Relaxed structures from a DFT study of Ag on Zn's site at the I1 stacking fault on (0001) in ZnO (P63mc)

They can include metastable forms and reference structures, such as a clean host or a free molecule. Learned potentials proposed many of the starting structures, and made any amorphous part.

A guest at one site (AgO108Zn107, charge -1), relaxed in r2SCAN:
216
Lattice="9.7068 -5.6042 0 0 11.2085 0 -1.6178 0.934 23.4646" pbc="T T T"
O 4.853 -2.802 1.957
O 8.088 -2.804 1.958
O 3.236 -0.001 1.955
O 6.468 0.001 1.952
O 1.618 2.801 1.954
O 4.854 2.801 1.954
O 8.088 2.801 1.957
O 0 5.605 1.958
O 3.236 5.604 1.955
O 6.472 5.604 1.955
O 1.617 8.404 1.955
O -0.001 11.207 1.955
Zn 4.854 -0.935 2.594
Zn 8.085 -0.933 2.587
Zn 0 1.867 2.59
Zn 3.236 1.867 2.59
Zn 6.471 1.866 2.594
Zn 1.618 4.67 2.59
Zn 4.855 4.67 2.589
Zn 8.087 4.669 2.593
Zn 0 7.474 2.594
Zn 3.235 7.473 2.593
Zn 6.469 7.47 2.594
Zn 1.618 10.272 2.589
O 4.858 -0.936 4.561
O 8.083 -0.931 4.554
O -0.002 1.867 4.558
O 3.237 1.867 4.558
O 6.475 1.865 4.561
O 1.618 4.672 4.558
O 4.859 4.673 4.555
O 8.084 4.668 4.561
O 0 7.478 4.562
O 3.235 7.477 4.561
O 6.467 7.469 4.562
O 1.618 10.268 4.555
Zn 4.853 -2.802 5.213
Zn 8.085 -2.799 5.194
Zn 3.235 -0.005 5.195
Zn 6.47 0 5.215
Zn 1.618 2.802 5.197
Zn 4.857 2.805 5.195
Zn 8.089 2.802 5.213
Zn -0.005 5.606 5.193
Zn 3.24 5.606 5.194
Zn 6.472 5.604 5.214
Zn 1.618 8.405 5.214
Zn 0 11.203 5.194
O 4.853 -2.802 7.177
O 8.077 -2.788 7.153
O 3.23 -0.017 7.153
O 6.462 0.005 7.182
O 1.618 2.802 7.161
O 4.865 2.816 7.153
O 8.089 2.802 7.177
O -0.018 5.608 7.152
O 3.253 5.608 7.153
O 6.48 5.61 7.181
O 1.618 8.396 7.181
O 0.006 11.192 7.153
Zn 6.478 -3.728 7.825
Zn 4.843 -0.931 7.826
Zn 8.086 -0.932 7.817
Zn -0.003 1.867 7.799
Zn 3.238 1.867 7.799
Zn 6.464 1.876 7.826
Zn 1.617 4.674 7.798
Zn 4.856 4.672 7.817
Zn 8.099 4.673 7.825
Zn -0.003 7.462 7.825
Zn 3.238 7.462 7.826
Zn 1.617 10.271 7.817
O -0.21 1.747 9.701
O 3.446 1.746 9.701
O 1.618 4.916 9.7
O 4.869 -0.959 9.794
O 8.075 -0.925 9.791
O 6.501 1.868 9.794
O 8.073 4.646 9.794
O 4.868 4.679 9.792
O -0.014 7.5 9.794
O 3.25 7.5 9.794
O 6.442 7.472 9.794
O 1.618 10.258 9.792
Zn 4.854 -2.802 10.438
Zn 8.075 -2.794 10.421
Zn 3.236 -0.017 10.422
Zn 6.456 0.01 10.418
Zn 4.868 2.811 10.422
Zn 8.089 2.803 10.438
Zn -0.015 5.614 10.421
Zn 3.25 5.614 10.421
Zn 6.487 5.614 10.417
Zn 1.618 8.388 10.417
Zn 0 11.193 10.422
Ag 1.619 2.805 10.606
O 4.853 -2.802 12.426
O 8.074 -2.795 12.417
O 3.237 -0.017 12.417
O 6.461 0.005 12.412
O 4.867 2.809 12.417
O 8.088 2.802 12.426
O -0.014 5.613 12.417
O 3.248 5.613 12.417
O 6.48 5.61 12.412
O 1.617 8.395 12.412
O -0.002 11.192 12.417
O 1.617 2.801 12.886
Zn 8.101 -4.663 13.031
Zn 6.463 -1.859 13.039
Zn 4.84 0.941 13.031
Zn 8.077 0.936 13.039
Zn 6.478 3.745 13.039
Zn 1.617 6.523 13.032
Zn 4.865 6.54 13.039
Zn 0.004 9.329 13.039
Zn 3.231 9.328 13.039
Zn 1.617 0.887 13.071
Zn -0.041 3.759 13.071
Zn 3.275 3.759 13.071
O 6.462 -1.866 15.023
O 4.855 0.932 15.02
O 8.082 0.939 15.023
O 6.479 3.738 15.023
O 1.617 6.54 15.02
O 4.859 6.544 15.023
O 8.086 6.536 15.02
O -0.003 9.331 15.023
O 3.237 9.331 15.023
O 1.617 0.881 15.079
O -0.046 3.762 15.079
O 3.28 3.762 15.079
Zn 1.617 2.802 15.534
Zn 4.853 -2.803 15.644
Zn 6.471 -0.001 15.64
Zn 8.088 2.801 15.644
Zn 6.47 5.603 15.64
Zn 1.617 8.407 15.64
Zn 8.072 -2.809 15.656
Zn 3.249 -0.012 15.656
Zn 4.869 2.795 15.655
Zn -0.003 5.621 15.656
Zn 3.238 5.621 15.656
Zn -0.015 11.197 15.656
O 8.079 -2.808 17.638
O 3.244 -0.007 17.638
O 6.472 -0.002 17.623
O 1.617 2.801 17.572
O 4.863 2.796 17.638
O 8.088 2.801 17.627
O -0.001 5.614 17.638
O 3.236 5.614 17.638
O 6.469 5.603 17.623
O 1.617 8.407 17.623
O 4.853 8.405 17.627
O -0.01 11.201 17.638
Zn 6.468 -1.866 18.249
Zn 1.617 0.947 18.21
Zn 8.085 0.934 18.249
Zn 0.011 3.729 18.211
Zn 3.223 3.729 18.21
Zn 6.473 3.738 18.248
Zn 4.856 6.539 18.249
Zn 0 9.336 18.249
Zn 3.234 9.336 18.248
Zn 4.857 0.931 18.252
Zn 1.617 6.542 18.252
Zn 8.085 6.535 18.252
O 6.469 -1.867 20.228
O 1.617 0.935 20.202
O 4.854 0.932 20.23
O 8.086 0.933 20.228
O 0.001 3.734 20.203
O 3.233 3.734 20.202
O 6.472 3.737 20.227
O 1.617 6.538 20.23
O 4.855 6.538 20.228
O 8.087 6.537 20.23
O 0 9.337 20.228
O 3.234 9.337 20.227
Zn 8.094 -2.799 20.838
Zn 0.005 0.002 20.838
Zn 3.229 0.002 20.837
Zn 1.617 2.801 20.831
Zn 4.847 2.805 20.837
Zn 8.088 2.801 20.85
Zn -0.001 5.597 20.838
Zn 3.235 5.596 20.838
Zn 4.853 8.406 20.85
Zn 6.47 -0.001 20.853
Zn 6.471 5.603 20.851
Zn 1.617 8.405 20.851
O 4.853 -2.802 22.824
O 8.09 -2.802 22.817
O 0.001 0 22.816
O 3.233 0 22.815
O 6.471 -0.001 22.827
O 1.618 2.801 22.811
O 4.851 2.803 22.815
O 8.088 2.801 22.824
O -0.001 5.602 22.817
O 3.235 5.601 22.816
O 6.471 5.603 22.826
O 1.618 8.406 22.826
Zn -1.617 0.934 23.447
Zn 1.618 0.935 23.447
Zn 4.85 0.935 23.444
Zn 0.001 3.734 23.446
Zn 3.234 3.734 23.447
Zn 1.617 6.535 23.447
Zn 4.851 6.537 23.448
Zn -0.001 9.341 23.448
Zn 3.235 -1.866 23.45
Zn 6.472 -1.871 23.451
Zn 6.468 3.734 23.45
Zn -1.616 6.537 23.451

A guest at one site (AgO108Zn107, charge -1), relaxed in r2SCAN:
216
Lattice="9.7068 -5.6042 0 0 11.2085 0 -1.6178 0.934 23.4646" pbc="T T T"
O 4.854 -2.8 1.958
O 8.089 -2.802 1.966
O 0.001 -0.001 1.961
O 3.236 0 1.955
O 6.47 -0.001 1.958
O 1.619 2.802 1.961
O 4.852 2.801 1.957
O 8.089 2.802 1.967
O 0 5.604 1.966
O 3.235 5.604 1.967
O 6.471 5.604 1.966
O 1.618 8.408 1.957
Zn 6.47 -3.735 2.591
Zn 1.62 -0.934 2.59
Zn 4.853 -0.934 2.591
Zn 8.087 -0.933 2.591
Zn 0.001 1.867 2.59
Zn 3.237 1.867 2.59
Zn 6.469 1.867 2.588
Zn 1.618 4.669 2.594
Zn 4.854 4.667 2.591
Zn 8.09 4.671 2.594
Zn 0.003 7.474 2.591
Zn 3.235 7.475 2.588
O 6.472 -3.736 4.562
O 1.619 -0.936 4.562
O 4.855 -0.935 4.563
O 8.089 -0.935 4.562
O -0.001 1.869 4.563
O 3.238 1.868 4.562
O 6.469 1.868 4.559
O 1.618 4.672 4.566
O 4.853 4.668 4.562
O 8.088 4.669 4.566
O 0.002 7.474 4.562
O 3.235 7.474 4.559
Zn 8.088 -2.801 5.202
Zn 0.001 0 5.196
Zn 3.236 0 5.196
Zn 6.474 0.001 5.199
Zn 1.618 2.802 5.196
Zn 4.855 2.802 5.203
Zn 8.088 2.798 5.198
Zn -0.003 5.607 5.199
Zn 3.239 5.607 5.198
Zn 6.468 5.605 5.199
Zn 1.619 8.405 5.203
Zn 4.854 8.403 5.199
O 8.085 -2.8 7.171
O 3.237 -0.001 7.164
O 6.479 0.003 7.165
O 1.618 2.803 7.164
O 4.857 2.804 7.171
O 8.088 2.793 7.164
O -0.007 5.61 7.165
O 3.243 5.61 7.164
O 6.463 5.608 7.165
O 1.618 8.402 7.171
O 4.855 8.397 7.165
O -0.001 11.207 7.164
Zn 4.862 -0.939 7.792
Zn 8.091 -0.934 7.822
Zn -0.001 1.868 7.805
Zn 3.237 1.868 7.806
Zn 6.471 1.866 7.823
Zn 1.618 4.679 7.791
Zn 4.852 4.671 7.822
Zn 8.081 4.665 7.791
Zn -0.001 7.473 7.822
Zn 3.237 7.473 7.823
Zn 6.472 7.471 7.822
Zn 1.618 10.273 7.806
O 4.882 -0.951 9.744
O 1.618 4.703 9.743
O 8.061 4.654 9.743
O 8.098 -0.936 9.789
O -0.001 1.869 9.768
O 3.237 1.869 9.768
O 6.465 1.861 9.79
O 4.845 4.668 9.789
O -0.002 7.481 9.789
O 3.239 7.481 9.79
O 6.478 7.466 9.789
O 1.618 10.273 9.768
Zn 4.86 -2.795 10.434
Zn 8.097 -2.807 10.434
Zn 3.248 -0.007 10.401
Zn 6.469 -0.009 10.434
Zn 1.618 2.816 10.401
Zn 4.846 2.797 10.434
Zn 8.083 2.809 10.434
Zn 0.01 5.606 10.433
Zn 3.227 5.606 10.434
Zn 6.474 5.595 10.433
Zn 1.618 8.416 10.434
Zn -0.011 11.202 10.401
O 3.471 -0.136 12.305
O 1.618 3.073 12.305
O -0.234 11.073 12.305
O 8.082 -2.798 12.413
O 6.508 -0.009 12.407
O 4.86 2.806 12.413
O 8.064 2.775 12.407
O -0.01 5.64 12.407
O 3.246 5.64 12.407
O 6.435 5.595 12.407
O 1.618 8.398 12.413
O 4.879 8.379 12.407
Zn 6.463 -1.863 13.037
Zn 4.877 0.936 13.037
Zn 6.48 3.741 13.036
Zn -0.013 3.755 13.037
Zn 3.249 3.755 13.037
Zn 1.618 6.528 13.037
Zn 8.066 6.54 13.037
Zn -0.01 9.319 13.037
Zn 3.246 9.319 13.037
Ag 1.619 0.934 13.088
Zn 8.089 0.934 13.051
Zn 4.854 6.538 13.051
O 6.475 -1.871 15.025
O 4.867 0.932 15.026
O 8.089 0.934 15.035
O -0.005 3.749 15.025
O 3.241 3.749 15.026
O 6.467 3.733 15.025
O 1.618 6.543 15.025
O 4.853 6.538 15.035
O 8.075 6.536 15.026
O -0.009 9.329 15.026
O 3.244 9.329 15.026
O 1.618 0.934 15.403
Zn 4.861 -2.804 15.648
Zn 8.097 -2.807 15.641
Zn 6.476 -0.006 15.648
Zn 4.845 2.797 15.641
Zn 8.081 2.8 15.648
Zn 0.002 5.611 15.648
Zn 3.233 5.611 15.648
Zn 6.466 5.598 15.648
Zn 1.618 8.415 15.641
Zn 3.264 -0.017 15.664
Zn 1.618 2.834 15.663
Zn -0.028 11.192 15.664
O 8.086 -2.801 17.629
O 6.478 -0.002 17.632
O 4.856 2.804 17.629
O 8.084 2.797 17.632
O -0.002 5.61 17.632
O 3.238 5.61 17.632
O 6.465 5.602 17.632
O 1.618 8.403 17.629
O 4.858 8.401 17.632
O 3.273 -0.022 17.672
O 1.618 2.845 17.672
O -0.037 11.187 17.672
Zn 6.47 -1.868 18.248
Zn 1.618 0.934 18.156
Zn 6.473 3.737 18.247
Zn 1.618 6.536 18.247
Zn 4.865 0.939 18.258
Zn 8.089 0.934 18.251
Zn -0.01 3.744 18.258
Zn 3.246 3.744 18.258
Zn 4.854 6.538 18.251
Zn 8.077 6.543 18.258
Zn -0.001 9.327 18.258
Zn 3.237 9.327 18.258
O 8.081 -4.666 20.242
O 6.47 -1.868 20.231
O 1.618 0.934 20.185
O 4.861 0.938 20.241
O 8.089 0.934 20.234
O -0.007 3.74 20.242
O 3.243 3.74 20.242
O 6.473 3.737 20.231
O 1.618 6.536 20.231
O 4.854 6.538 20.234
O 0 9.332 20.242
O 3.236 9.331 20.241
Zn 0.01 0.006 20.822
Zn 3.225 0.006 20.822
Zn 1.618 2.79 20.822
Zn 4.856 -2.803 20.854
Zn 8.086 -2.801 20.856
Zn 6.473 -0.002 20.854
Zn 4.856 2.804 20.855
Zn 8.087 2.801 20.854
Zn 0.001 5.606 20.854
Zn 3.235 5.606 20.854
Zn 6.47 5.602 20.854
Zn 1.618 8.403 20.855
O 4.855 -2.803 22.833
O 8.089 -2.802 22.835
O 0.002 0.001 22.812
O 3.234 0.001 22.811
O 6.473 -0.001 22.833
O 1.617 2.8 22.812
O 4.855 2.802 22.834
O 8.087 2.801 22.833
O 0.001 5.605 22.833
O 3.235 5.606 22.833
O 6.471 5.603 22.833
O 1.618 8.405 22.834
Zn 3.236 -1.862 23.445
Zn -1.613 0.931 23.447
Zn 1.618 0.934 23.441
Zn 4.849 0.931 23.445
Zn 0.005 3.734 23.447
Zn 3.231 3.733 23.444
Zn 0 9.346 23.444
Zn 6.472 -1.869 23.456
Zn 6.471 3.736 23.457
Zn -1.617 6.538 23.455
Zn 1.618 6.539 23.457
Zn 4.854 6.538 23.455

A guest at one site (AgO108Zn107, charge -1), relaxed in r2SCAN:
216
Lattice="9.7068 -5.6042 0 0 11.2085 0 -1.6178 0.934 23.4646" pbc="T T T"
O 3.236 -0.004 1.95
O 6.478 -0.004 1.946
O 3.236 5.612 1.946
O -0.007 11.205 1.946
O 8.083 -2.798 1.955
O 1.615 2.804 1.951
O 4.857 2.804 1.95
O 8.094 2.806 1.955
O -0.006 5.607 1.955
O 6.477 5.607 1.955
O 1.618 8.399 1.955
O 4.853 8.399 1.955
Zn 6.471 -3.736 2.61
Zn 4.86 -0.937 2.585
Zn 8.09 -0.934 2.611
Zn -0.006 1.864 2.585
Zn 3.236 1.868 2.584
Zn 6.477 1.864 2.586
Zn 1.618 4.677 2.585
Zn 4.853 4.677 2.585
Zn 8.088 4.67 2.612
Zn 0 7.472 2.61
Zn 3.236 7.473 2.612
Zn 1.612 10.271 2.585
O 4.875 -0.94 4.542
O -0.015 1.852 4.543
O 3.236 1.868 4.548
O 6.486 1.852 4.543
O 1.624 4.691 4.543
O 4.847 4.691 4.543
O 1.596 10.269 4.542
O 6.471 -3.736 4.573
O 8.098 -0.939 4.578
O 8.08 4.665 4.579
O 0 7.472 4.573
O 3.236 7.483 4.578
Zn 4.857 -2.791 5.222
Zn 8.097 -2.81 5.222
Zn 3.236 -0.008 5.178
Zn 6.473 -0.001 5.214
Zn 1.612 2.806 5.179
Zn 4.859 2.805 5.18
Zn 8.081 2.794 5.222
Zn 0.011 5.601 5.222
Zn 3.236 5.607 5.214
Zn 6.46 5.601 5.222
Zn 1.615 8.417 5.222
Zn -0.002 11.207 5.214
O 3.236 -0.277 7.074
O 1.383 2.938 7.076
O 5.086 2.937 7.078
O 8.055 -2.799 7.191
O 6.479 -0.005 7.19
O 8.123 2.805 7.191
O -0.02 5.632 7.191
O 3.236 5.613 7.19
O 6.491 5.631 7.191
O 1.603 8.374 7.191
O 4.868 8.374 7.191
O -0.008 11.204 7.19
Zn 6.472 -3.737 7.835
Zn 4.865 -0.948 7.818
Zn 8.1 -0.941 7.809
Zn -0.016 1.865 7.818
Zn 6.487 1.865 7.818
Zn 1.612 4.686 7.818
Zn 4.859 4.685 7.818
Zn 8.078 4.663 7.809
Zn -0.001 7.472 7.835
Zn 3.236 7.485 7.809
Zn 1.606 10.26 7.818
Ag 3.233 1.86 7.892
O 6.471 -3.736 9.818
O 4.855 -0.946 9.807
O 8.083 -0.931 9.799
O -0.011 1.873 9.807
O 6.482 1.873 9.808
O 1.608 4.677 9.807
O 4.863 4.677 9.807
O 8.095 4.674 9.799
O 0 7.472 9.818
O 3.236 7.465 9.799
O 1.617 10.262 9.807
O 3.236 1.868 10.167
Zn 8.085 -2.794 10.426
Zn 0.009 0.005 10.417
Zn 6.463 0.005 10.417
Zn 8.094 2.81 10.427
Zn -0.009 5.604 10.427
Zn 3.236 5.594 10.417
Zn 6.481 5.604 10.426
Zn 1.623 8.398 10.426
Zn 4.848 8.398 10.427
Zn 3.236 -0.027 10.456
Zn 1.595 2.815 10.456
Zn 4.877 2.816 10.456
O 8.078 -2.794 12.417
O 0.007 0.004 12.411
O 6.464 0.004 12.411
O 8.101 2.811 12.417
O -0.013 5.61 12.417
O 3.236 5.596 12.411
O 6.484 5.61 12.417
O 1.619 8.392 12.417
O 4.852 8.392 12.417
O 3.236 -0.039 12.47
O 1.584 2.822 12.47
O 4.887 2.822 12.471
Zn 8.101 -4.661 13.03
Zn 6.458 -1.862 13.03
Zn 1.631 0.942 13.027
Zn 4.841 0.942 13.027
Zn 8.077 0.943 13.03
Zn 3.236 3.721 13.027
Zn 1.616 6.524 13.03
Zn 4.855 6.524 13.03
Zn 0.014 9.346 13.03
Zn -0.026 3.751 13.056
Zn 6.497 3.751 13.056
Zn 3.236 9.311 13.056
O 8.091 -4.667 15.015
O 6.468 -1.867 15.015
O 1.617 0.934 15.02
O 4.854 0.934 15.02
O 8.087 0.937 15.015
O -0.011 3.743 15.037
O 3.235 3.737 15.02
O 6.482 3.743 15.037
O 1.616 6.535 15.015
O 4.855 6.535 15.015
O 0.004 9.341 15.015
O 3.235 9.328 15.037
Zn 8.082 -2.802 15.641
Zn 0.002 0.001 15.633
Zn 3.236 -0.002 15.626
Zn 6.469 0.001 15.633
Zn 1.616 2.804 15.628
Zn 4.855 2.803 15.627
Zn 8.097 2.802 15.64
Zn -0.004 5.611 15.641
Zn 3.235 5.602 15.633
Zn 6.475 5.611 15.64
Zn 1.614 8.4 15.641
Zn 4.857 8.4 15.64
O 4.855 -2.804 17.618
O 8.087 -2.802 17.619
O -0.001 0 17.614
O 3.236 -0.001 17.611
O 6.472 0 17.614
O 1.617 2.803 17.613
O 4.854 2.803 17.611
O 8.092 2.802 17.618
O 0 5.607 17.619
O 3.236 5.605 17.614
O 6.472 5.607 17.619
O 1.616 8.404 17.619
Zn 8.091 -4.67 18.242
Zn 3.236 -1.867 18.234
Zn 6.47 -1.867 18.241
Zn 1.619 0.935 18.233
Zn 4.852 0.935 18.233
Zn 8.088 0.934 18.241
Zn 0 3.736 18.236
Zn 3.236 3.735 18.233
Zn 6.471 3.736 18.234
Zn 1.619 6.537 18.242
Zn 4.852 6.537 18.241
Zn 0.001 9.342 18.241
O 8.09 -4.67 20.217
O 3.236 -1.868 20.21
O 6.471 -1.868 20.215
O 1.618 0.934 20.211
O 4.853 0.934 20.21
O 8.089 0.935 20.215
O 0 3.737 20.213
O 3.236 3.736 20.211
O 6.472 3.736 20.21
O 1.618 6.538 20.217
O 4.853 6.538 20.215
O 0 9.341 20.215
Zn 4.852 -2.802 20.843
Zn 8.089 -2.801 20.844
Zn 0.002 0 20.844
Zn 3.236 0 20.841
Zn 6.47 0.001 20.841
Zn 1.618 2.802 20.84
Zn 4.854 2.802 20.84
Zn 8.088 2.803 20.844
Zn -0.001 5.604 20.844
Zn 3.236 5.603 20.844
Zn 6.471 5.603 20.841
Zn 1.619 8.408 20.841
O 4.853 -2.802 22.814
O 8.087 -2.801 22.815
O 3.237 -0.002 22.813
O 6.473 -0.001 22.811
O 1.618 2.802 22.813
O 4.856 2.803 22.812
O 8.089 2.803 22.814
O -0.001 5.606 22.815
O 3.237 5.606 22.815
O 6.469 5.603 22.811
O 1.618 8.409 22.811
O 0 11.207 22.815
Zn 1.619 0.933 23.447
Zn 4.856 0.933 23.445
Zn -0.001 3.737 23.448
Zn 3.237 3.736 23.447
Zn 1.618 6.542 23.446
Zn 8.086 6.537 23.446
Zn 6.469 -1.866 23.453
Zn 8.086 0.936 23.453
Zn 6.473 3.738 23.453
Zn 4.856 6.54 23.453
Zn 0 9.338 23.453
Zn 3.236 9.338 23.453

A guest at one site (AgO108Zn107, charge -1), relaxed in r2SCAN:
216
Lattice="9.7068 -5.6042 0 0 11.2085 0 -1.6178 0.934 23.4646" pbc="T T T"
Zn 6.476 -0.003 -0.001
Zn 3.236 5.608 -0.001
Zn 9.703 5.602 -0.001
O 8.088 -2.801 1.976
O 3.236 0.002 1.952
O 6.473 -0.001 1.977
O 1.62 2.801 1.954
O 4.852 2.801 1.952
O 8.091 2.803 1.975
O -0.002 5.605 1.976
O 3.236 5.605 1.978
O 6.473 5.604 1.976
O 1.619 8.404 1.976
O 4.853 8.404 1.975
O -0.001 11.207 1.978
Zn 6.471 -3.737 2.598
Zn 1.624 -0.932 2.586
Zn 4.848 -0.932 2.586
Zn 8.089 -0.934 2.6
Zn 0.005 1.871 2.587
Zn 3.237 1.867 2.58
Zn 6.467 1.871 2.586
Zn 1.618 4.664 2.587
Zn 4.854 4.664 2.586
Zn 8.09 4.67 2.6
Zn 0 7.472 2.598
Zn 3.236 7.472 2.6
O 6.471 -3.737 4.573
O 1.62 -0.933 4.565
O 4.853 -0.934 4.564
O 8.09 -0.935 4.575
O 0.001 1.868 4.565
O 3.237 1.867 4.56
O 6.471 1.869 4.564
O 1.618 4.67 4.565
O 4.853 4.668 4.564
O 8.089 4.67 4.574
O 0 7.472 4.573
O 3.236 7.473 4.574
Zn 4.854 -2.8 5.199
Zn 8.09 -2.804 5.199
Zn 0.002 0 5.196
Zn 3.237 0.001 5.196
Zn 6.47 0.001 5.194
Zn 1.62 2.801 5.191
Zn 4.854 2.801 5.196
Zn 8.087 2.8 5.199
Zn 0.002 5.604 5.199
Zn 3.237 5.603 5.196
Zn 6.469 5.603 5.198
Zn 1.618 8.409 5.198
O 4.854 -2.802 7.17
O 8.087 -2.803 7.171
O 3.238 -0.002 7.168
O 6.471 0 7.166
O 1.619 2.801 7.163
O 4.856 2.801 7.168
O 8.089 2.801 7.17
O 0 5.606 7.171
O 3.238 5.606 7.168
O 6.47 5.603 7.169
O 1.618 8.407 7.169
O 0 11.206 7.169
Zn 1.619 -0.934 7.806
Zn 4.857 -0.935 7.808
Zn 8.088 -0.933 7.805
Zn 0.001 1.867 7.799
Zn 3.237 1.867 7.799
Zn 6.474 1.865 7.808
Zn 1.619 4.67 7.799
Zn 4.854 4.67 7.806
Zn 8.087 4.669 7.807
Zn 0.001 7.476 7.808
Zn 3.235 7.475 7.807
Zn 6.469 7.47 7.808
O 1.619 -0.932 9.774
O 4.864 -0.937 9.774
O 8.091 -0.935 9.773
O 0 1.867 9.765
O 3.237 1.867 9.765
O 6.479 1.861 9.774
O 1.619 4.671 9.765
O 4.852 4.669 9.774
O 8.08 4.667 9.774
O 0.003 7.482 9.775
O 3.234 7.482 9.774
O 6.464 7.465 9.775
Zn 4.854 -2.802 10.429
Zn 8.085 -2.807 10.407
Zn 3.243 -0.001 10.408
Zn 6.477 -0.003 10.432
Zn 1.618 2.802 10.405
Zn 4.858 2.797 10.408
Zn 8.089 2.802 10.429
Zn 0.003 5.61 10.407
Zn 3.234 5.61 10.408
Zn 6.467 5.601 10.431
Zn 1.619 8.412 10.431
Zn -0.006 11.207 10.408
O 4.854 -2.802 12.398
O 8.076 -2.817 12.37
O 3.256 -0.004 12.37
O 6.481 -0.006 12.403
O 1.618 2.802 12.372
O 4.867 2.787 12.371
O 8.089 2.802 12.398
O 0.007 5.623 12.37
O 3.23 5.623 12.37
O 6.462 5.598 12.403
O 1.618 8.417 12.403
O -0.019 11.204 12.37
Zn 3.239 -1.857 13.047
Zn 6.48 -1.877 13.047
Zn 1.618 0.93 13.01
Zn 4.857 0.932 13.039
Zn 8.101 0.931 13.047
Zn -0.003 3.738 13.01
Zn 3.239 3.738 13.01
Zn 6.464 3.728 13.047
Zn 1.618 6.542 13.038
Zn 4.843 6.535 13.047
Zn 8.086 6.536 13.038
Zn -0.003 9.351 13.047
O 1.618 0.68 14.91
O -0.219 3.863 14.91
O 3.455 3.862 14.911
O 6.439 -1.865 15.016
O 4.864 0.928 15.015
O 8.071 0.96 15.016
O 6.503 3.739 15.016
O 1.618 6.549 15.014
O 8.079 6.532 15.014
O 4.872 6.564 15.016
O -0.013 9.311 15.016
O 3.249 9.311 15.016
Zn 8.075 -2.806 15.641
Zn 3.246 -0.011 15.641
Zn 6.484 -0.007 15.637
Zn 4.868 2.798 15.641
Zn -0.004 5.618 15.641
Zn 3.24 5.618 15.641
Zn 6.46 5.597 15.637
Zn 1.618 8.42 15.637
Zn -0.01 11.197 15.641
Zn 4.854 -2.803 15.659
Zn 8.089 2.802 15.659
Ag 1.617 2.801 15.786
O 4.854 -2.802 17.642
O 8.077 -2.801 17.631
O 3.241 -0.012 17.631
O 6.468 0.002 17.627
O 4.866 2.804 17.631
O 8.09 2.802 17.642
O -0.007 5.614 17.631
O 3.244 5.614 17.631
O 6.475 5.606 17.627
O 1.618 8.402 17.627
O -0.004 11.197 17.631
O 1.619 2.802 18.068
Zn 8.096 -4.667 18.246
Zn 4.847 0.938 18.246
Zn 1.618 6.53 18.246
Zn 6.467 -1.863 18.252
Zn 1.618 0.892 18.282
Zn 8.082 0.935 18.252
Zn 6.476 3.742 18.251
Zn -0.036 3.757 18.282
Zn 3.273 3.757 18.282
Zn 4.861 6.539 18.251
Zn 0.003 9.333 18.251
Zn 3.233 9.333 18.252
O 6.465 -1.867 20.236
O 4.858 0.931 20.234
O 8.085 0.939 20.236
O 6.479 3.737 20.236
O 1.618 6.542 20.234
O 4.859 6.543 20.236
O 8.086 6.536 20.234
O -0.002 9.333 20.236
O 3.238 9.333 20.236
O 1.618 0.885 20.289
O -0.042 3.76 20.288
O 3.278 3.76 20.289
Zn 1.618 2.802 20.755
Zn 4.854 -2.802 20.856
Zn 8.074 -2.809 20.868
Zn 3.25 -0.01 20.868
Zn 6.474 -0.002 20.853
Zn 4.869 2.795 20.868
Zn 8.089 2.802 20.856
Zn -0.001 5.62 20.868
Zn 3.238 5.621 20.868
Zn 6.469 5.602 20.853
Zn 1.618 8.409 20.853
Zn -0.013 11.198 20.868
O 4.854 -2.802 22.839
O 6.474 -0.001 22.836
O 1.618 2.802 22.789
O 8.09 2.802 22.839
O 6.47 5.603 22.836
O 1.618 8.408 22.836
O 8.081 -2.807 22.851
O 3.245 -0.006 22.85
O 4.863 2.797 22.85
O 0 5.614 22.851
O 3.236 5.614 22.85
O -0.008 11.203 22.85
Zn 1.618 0.946 23.425
Zn 0.011 3.73 23.427
Zn 3.225 3.73 23.425
Zn 6.469 -1.866 23.461
Zn 8.086 0.935 23.461
Zn 6.474 3.738 23.461
Zn 4.857 6.539 23.461
Zn 0.001 9.337 23.461
Zn 3.236 9.337 23.461
